Relaxed surfaces of Ni3Pt2Co (P-1)

Miller indices refer to the conventional cell with roughly a = 4.5 Å, b = 5.3 Å, c = 6.3 Å, alpha = 90.0°, beta = 89.8°, gamma = 90.0°. A slab's termination, or an adsorbate's site, needn't be the most stable one. Unless it was free, the lattice is the bulk crystal's, which may come from another functional.

A (001) slab (4 Co, 12 Ni and 8 Pt atoms, net moment 20.7 μB), relaxed in r2SCAN:
24
Lattice="4.4271 0 0 -0.0036 5.3542 0 0 0 24.6832" pbc="T T F"
Pt 2.502 0.68 7.144
Pt 2.49 3.336 7.149
Ni 0.273 2.008 7.189
Co 0.276 4.686 7.207
Ni 0.903 3.346 9.149
Ni 0.907 0.659 9.156
Ni 3.243 2.004 9.21
Ni 3.235 4.693 9.198
Co 3.871 0.661 11.224
Pt 1.635 2.007 11.204
Ni 3.866 3.347 11.238
Pt 1.625 4.671 11.21
Ni 0.213 1.995 13.445
Pt 2.454 0.671 13.473
Pt 2.444 3.335 13.479
Co 0.207 4.681 13.459
Ni 0.843 0.649 15.485
Ni 3.176 1.996 15.534
Ni 0.836 3.338 15.473
Ni 3.172 4.683 15.527
Co 3.803 0.656 17.476
Pt 1.589 2.006 17.534
Ni 3.806 3.335 17.495
Pt 1.576 4.663 17.54

A (001) slab with O added as an adsorbate (8 Co, 24 Ni, 1 O and 16 Pt atoms, net moment 41.6 μB), relaxed in r2SCAN with the first 24 atoms held:
49
Lattice="4.4235 5.3542 0 -4.4307 5.3542 0 0 0 24.6832" pbc="T T F"
Ni 0.273 2.008 5.939
Pt -1.937 3.336 5.899
Pt 2.49 3.336 5.899
Pt -1.928 6.034 5.894
Pt 2.499 6.034 5.894
Ni 0.269 7.362 5.939
Co 0.276 4.686 5.957
Co 0.272 10.041 5.957
Ni 0.903 3.346 7.899
Ni -1.192 4.693 7.948
Ni 3.235 4.693 7.948
Ni -3.524 6.014 7.906
Ni 0.903 6.014 7.906
Ni 0.899 8.7 7.899
Ni -1.184 2.004 7.96
Ni -1.188 7.358 7.96
Pt 1.635 2.007 9.954
Ni -0.561 3.347 9.988
Pt -2.803 4.671 9.96
Pt 1.625 4.671 9.96
Co -0.56 6.015 9.974
Co 3.868 6.015 9.974
Pt 1.631 7.361 9.954
Ni -0.565 8.701 9.988
Ni 0.214 1.998 12.198
Pt -1.986 3.335 12.223
Pt 2.439 3.343 12.231
Co 0.202 4.678 12.202
Pt -1.982 6.025 12.232
Pt 2.449 6.032 12.224
Ni 0.203 7.353 12.183
Co 0.203 10.048 12.213
Ni 0.841 3.323 14.234
Ni -3.584 6.03 14.247
Ni 0.823 5.997 14.205
Ni 0.823 8.697 14.2
Ni -1.249 1.992 14.292
Ni -1.25 4.653 14.28
Ni 3.179 4.717 14.273
Ni -1.269 7.359 14.28
Co -0.623 5.983 16.186
Pt 1.516 7.348 16.246
Ni -0.627 8.716 16.215
Ni -0.66 3.342 16.327
Pt -2.855 4.635 16.265
Pt 1.578 4.683 16.265
Co 3.771 5.962 16.363
Pt -2.716 7.352 16.354
O -0.041 1.983 17.427

A (001) slab with O added as an adsorbate (8 Co, 24 Ni, 1 O and 16 Pt atoms, net moment 42 μB), relaxed in r2SCAN with the first 24 atoms held:
49
Lattice="4.4235 5.3542 0 -4.4307 5.3542 0 0 0 24.6832" pbc="T T F"
Ni 0.273 2.008 5.939
Pt -1.937 3.336 5.899
Pt 2.49 3.336 5.899
Pt -1.928 6.034 5.894
Pt 2.499 6.034 5.894
Ni 0.269 7.362 5.939
Co 0.276 4.686 5.957
Co 0.272 10.041 5.957
Ni 0.903 3.346 7.899
Ni -1.192 4.693 7.948
Ni 3.235 4.693 7.948
Ni -3.524 6.014 7.906
Ni 0.903 6.014 7.906
Ni 0.899 8.7 7.899
Ni -1.184 2.004 7.96
Ni -1.188 7.358 7.96
Pt 1.635 2.007 9.954
Ni -0.561 3.347 9.988
Pt -2.803 4.671 9.96
Pt 1.625 4.671 9.96
Co -0.56 6.015 9.974
Co 3.868 6.015 9.974
Pt 1.631 7.361 9.954
Ni -0.565 8.701 9.988
Ni 0.216 2.001 12.196
Pt -1.985 3.331 12.228
Pt 2.445 3.333 12.23
Co 0.205 4.681 12.188
Pt -1.983 6.026 12.235
Pt 2.454 6.023 12.228
Ni 0.211 7.343 12.195
Co 0.203 10.038 12.207
Ni 0.847 3.357 14.224
Ni -3.601 6.01 14.237
Ni 0.848 5.978 14.233
Ni 0.829 8.694 14.216
Ni -1.233 1.974 14.283
Ni -1.232 4.673 14.261
Ni 3.172 4.686 14.277
Ni -1.218 7.368 14.291
Ni -0.605 3.315 16.228
Co -0.619 6.032 16.204
Pt 1.606 1.995 16.262
Pt -2.773 4.675 16.259
Pt 1.494 4.676 16.348
Pt 1.59 7.39 16.253
Ni -0.584 8.699 16.324
Co -0.576 0.729 16.358
O 3.235 4.704 17.433
